Relaxed crystal structures

Pb2ScTaO6 (Fm-3m), relaxed in HSE06:
{"group": "Fm-3m", "cell": {"a": 8.122}, "sites": [["Pb", "8c", 0.25, 0.25, 0.25], ["Sc", "4a", 0, 0, 0], ["Ta", "4b", 0.5, 0.5, 0.5], ["O", "24e", 0.2564, 0, 0]]}

Ba2YTaO6 (Fm-3m), relaxed in HSE06:
{"group": "Fm-3m", "cell": {"a": 8.443}, "sites": [["Ba", "8c", 0.25, 0.25, 0.25], ["Y", "4a", 0, 0, 0], ["Ta", "4b", 0.5, 0.5, 0.5], ["O", "24e", 0.2643, 0, 0]]}

Ra2LaTaO6 (Fm-3m), relaxed in HSE06:
{"group": "Fm-3m", "cell": {"a": 8.743}, "sites": [["Ra", "8c", 0.25, 0.25, 0.25], ["La", "4a", 0, 0, 0], ["Ta", "4b", 0.5, 0.5, 0.5], ["O", "24e", 0.2716, 0, 0]]}

Ra2AcTaO6 (Fm-3m), relaxed in HSE06:
{"group": "Fm-3m", "cell": {"a": 8.866}, "sites": [["Ra", "8c", 0.25, 0.25, 0.25], ["Ac", "4a", 0, 0, 0], ["Ta", "4b", 0.5, 0.5, 0.5], ["O", "24e", 0.2749, 0, 0]]}

Ra2BiTaO6 (R3), relaxed in HSE06:
{"group": "R3", "cell": {"a": 6.578, "c": 14.57}, "sites": [["Bi", "3a", 0, 0, 0.265], ["Ra", "3a", 0, 0, 0.7191], ["Ra", "3a", 0, 0, -0.0216], ["Ta", "3a", 0, 0, 0.4742], ["O", "9b", 0.0585, 0.4399, 0.2012], ["O", "9b", 0.9064, 0.5538, 0.6998]]}

Ra2BiTaO6 (P3m1), relaxed in HSE06:
{"group": "P3m1", "cell": {"a": 6.205, "c": 6.411}, "sites": [["Bi", "1a", 0, 0, 0.012], ["Ta", "1a", 0, 0, 0.4733], ["Ra", "1b", "1/3", "2/3", 0.3003], ["Ra", "1c", "2/3", "1/3", 0.5373], ["O", "3d", 0.1558, 0.8442, 0.6007], ["O", "3d", 0.8548, 0.1452, 0.2311]]}
